Relaxed structures from a DFT study of these cases:
- pseudomorphic Fe on V(100)
- Fe (Im-3m)

They can include metastable forms and reference structures, such as a clean host or a free molecule. Learned potentials proposed many of the starting structures, and made any amorphous part.

Whole layers (FeV10, net moment 0.8 μB), relaxed in PBEsol with the first 2 atoms held:
11
Lattice="2.9587 0 0 0 2.9587 0 0 0 35.2035" pbc="T T F"
V 0 0 1.989
V 1.479 1.479 3.468
V 2.958 0 4.903
V 1.476 1.479 6.427
V 2.951 0 7.889
V 1.468 1.479 9.359
V 2.943 0 10.864
V 1.463 1.479 12.333
V 2.941 0 13.742
V 1.462 1.479 15.323
Fe 2.942 0 16.433

Whole layers (FeV10, net moment 1 μB), relaxed in rev-vdW-DF2 with the first 2 atoms held:
11
Lattice="2.976 0 0 0 2.976 0 0 0 35.4096" pbc="T T F"
V 0 0 2
V 1.488 1.488 3.489
V 0.001 0 4.933
V 1.49 1.488 6.466
V 0.003 0 7.936
V 1.492 1.488 9.415
V 0.004 0 10.926
V 1.491 1.488 12.403
V 0.003 0 13.83
V 1.49 1.488 15.412
Fe 0.002 0 16.562

Whole layers (FeV10, net moment 1.2 μB), relaxed in RPBE with the first 2 atoms held:
11
Lattice="3.0213 0 0 0 3.0213 0 0 0 35.9483" pbc="T T F"
V 0 0 2.031
V 1.511 1.511 3.542
V 0.002 0 5.018
V 1.516 1.51 6.563
V 0.009 0 8.056
V 1.523 1.51 9.562
V 0.014 3.021 11.089
V 1.526 1.51 12.59
V 0.016 3.021 14.06
V 1.527 1.51 15.641
Fe 0.016 3.021 16.899

Whole layers (FeV10, net moment 1.5 μB), relaxed in r2SCAN+rVV10 with the first 2 atoms held:
11
Lattice="2.9752 0 0 0 2.9752 0 0 0 35.4" pbc="T T F"
V 0 0 2
V 1.488 1.488 3.488
V 2.974 0 4.965
V 1.483 1.488 6.479
V 2.967 0 7.95
V 1.476 1.488 9.433
V 2.962 0 10.934
V 1.472 1.488 12.419
V 2.96 0 13.873
V 1.472 1.488 15.441
Fe 2.96 0 16.74

Whole layers (Fe2V10, net moment 4.2 μB), relaxed in r2SCAN+rVV10 with the first 2 atoms held:
12
Lattice="2.9752 0 0 0 2.9752 0 0 0 35.4" pbc="T T F"
V 0 0 2
V 1.488 1.488 3.488
V 2.973 0 4.962
V 1.479 1.488 6.477
V 2.959 0 7.952
V 1.464 1.488 9.434
V 2.946 0 10.93
V 1.456 1.488 12.426
V 2.943 0 13.879
V 1.455 1.488 15.383
Fe 2.942 0 16.798
Fe 1.455 1.488 18.071

Whole layers (Fe2V10, net moment 4.3 μB), relaxed in PBEsol with the first 2 atoms held:
12
Lattice="2.9587 0 0 0 2.9587 0 0 0 35.2035" pbc="T T F"
V 0 0 1.989
V 1.479 1.479 3.468
V 2.958 0 4.903
V 1.479 1.479 6.426
V 0.002 0 7.89
V 1.482 1.479 9.362
V 0.002 0 10.853
V 1.481 1.479 12.341
V 0.001 0 13.776
V 1.479 1.479 15.275
Fe 0 0 16.627
Fe 1.479 1.479 17.879

Whole layers (Fe2V10, net moment 4.3 μB), relaxed in rev-vdW-DF2 with the first 2 atoms held:
12
Lattice="2.976 0 0 0 2.976 0 0 0 35.4096" pbc="T T F"
V 0 0 2
V 1.488 1.488 3.489
V 2.974 0 4.934
V 1.481 1.488 6.466
V 2.964 0 7.939
V 1.471 1.488 9.42
V 2.955 0 10.919
V 1.464 1.488 12.417
V 2.951 0 13.86
V 1.462 1.488 15.367
Fe 2.95 0 16.734
Fe 1.462 1.488 18.005

Whole layers (Fe2V10, net moment 4.9 μB), relaxed in RPBE with the first 2 atoms held:
12
Lattice="3.0213 0 0 0 3.0213 0 0 0 35.9483" pbc="T T F"
V 0 0 2.031
V 1.511 1.511 3.542
V 0.001 0 5.016
V 1.514 1.511 6.563
V 0.006 0 8.059
V 1.52 1.511 9.564
V 0.011 0 11.084
V 1.523 1.511 12.604
V 0.013 0 14.071
V 1.524 1.511 15.597
Fe 0.014 0 16.999
Fe 1.524 1.511 18.29

Whole layers (Fe3V10, net moment 6.4 μB), relaxed in r2SCAN+rVV10 with the first 2 atoms held:
13
Lattice="2.9752 0 0 0 2.9752 0 0 0 35.4" pbc="T T F"
V 0 0 2
V 1.488 1.488 3.488
V 2.962 0 4.963
V 1.454 1.488 6.478
V 2.922 0 7.949
V 1.418 1.488 9.434
V 2.893 0 10.932
V 1.394 1.488 12.418
V 2.875 0 13.877
V 1.386 1.488 15.405
Fe 2.873 0 16.781
Fe 1.385 1.488 18.206
Fe 2.872 0 19.447

Whole layers (Fe3V10, net moment 6.5 μB), relaxed in PBEsol with the first 2 atoms held:
13
Lattice="2.9587 0 0 0 2.9587 0 0 0 35.2035" pbc="T T F"
V 0 0 1.989
V 1.479 1.479 3.468
V 0 0 4.902
V 1.48 1.481 6.426
V 0 0.002 7.888
V 1.479 1.483 9.361
V 2.958 0.004 10.856
V 1.478 1.484 12.329
V 2.956 0.006 13.775
V 1.477 1.485 15.286
Fe 2.956 0.006 16.578
Fe 1.476 1.485 17.983
Fe 2.956 0.006 19.191

Whole layers (Fe3V10, net moment 6.6 μB), relaxed in rev-vdW-DF2 with the first 2 atoms held:
13
Lattice="2.976 0 0 0 2.976 0 0 0 35.4096" pbc="T T F"
V 0 0 2
V 1.488 1.488 3.489
V 0 0 4.933
V 1.489 1.488 6.465
V 0.001 0 7.935
V 1.489 1.488 9.417
V 0.001 0 10.919
V 1.488 1.488 12.402
V 2.975 0 13.856
V 1.487 1.488 15.377
Fe 2.975 0 16.683
Fe 1.486 1.488 18.106
Fe 2.974 0 19.334

Whole layers (Fe3V10, net moment 6.4 μB), relaxed in RPBE with the first 2 atoms held:
13
Lattice="3.0213 0 0 0 3.0213 0 0 0 35.9483" pbc="T T F"
V 0 0 2.031
V 1.511 1.511 3.542
V 3.021 0.001 5.017
V 1.509 1.512 6.563
V 3.019 0.003 8.057
V 1.507 1.515 9.564
V 3.017 0.006 11.087
V 1.506 1.517 12.594
V 3.016 0.007 14.073
V 1.505 1.519 15.615
Fe 3.016 0.008 16.964
Fe 1.505 1.519 18.41
Fe 3.016 0.008 19.665

Whole layers (FeV10, net moment 0.9 μB), relaxed in PBEsol with the first 2 atoms held:
11
Lattice="2.9587 0 0 0 2.9587 0 0 0 35.2035" pbc="T T F"
V 0 0 1.989
V 1.479 1.479 3.468
V 2.956 0 4.902
V 1.472 1.479 6.43
V 2.947 2.958 7.887
V 1.465 1.479 9.354
V 2.942 2.958 10.866
V 1.46 1.478 12.311
V 2.938 2.958 13.737
Fe 1.458 1.478 15.234
V 2.936 2.958 16.427

Whole layers (FeV10, net moment 1 μB), relaxed in rev-vdW-DF2 with the first 2 atoms held:
11
Lattice="2.976 0 0 0 2.976 0 0 0 35.4096" pbc="T T F"
V 0 0 2
V 1.488 1.488 3.489
V 2.974 0 4.932
V 1.482 1.488 6.468
V 2.967 0 7.935
V 1.476 1.488 9.41
V 2.962 0 10.929
V 1.473 1.488 12.386
V 2.96 0 13.82
Fe 1.471 1.488 15.33
V 2.959 0 16.542

Whole layers (FeV10, net moment 0.6 μB), relaxed in RPBE with the first 2 atoms held:
11
Lattice="3.0213 0 0 0 3.0213 0 0 0 35.9483" pbc="T T F"
V 0 0 2.031
V 1.511 1.511 3.542
V 0.001 0 5.017
V 1.511 1.511 6.566
V 3.02 0 8.055
V 1.508 1.511 9.557
V 3.018 0 11.094
V 1.508 1.511 12.576
V 3.018 0 14.042
Fe 1.508 1.511 15.565
V 3.019 0 16.841

Whole layers (FeV10, net moment 0.7 μB), relaxed in r2SCAN+rVV10 with the first 2 atoms held:
11
Lattice="2.9752 0 0 0 2.9752 0 0 0 35.4" pbc="T T F"
V 0 0 2
V 1.488 1.488 3.488
V 0.003 0 4.963
V 1.495 1.488 6.479
V 0.012 0 7.946
V 1.502 1.488 9.427
V 0.015 0 10.933
V 1.502 1.488 12.401
V 0.013 0 13.868
Fe 1.501 1.488 15.363
V 0.013 0 16.71
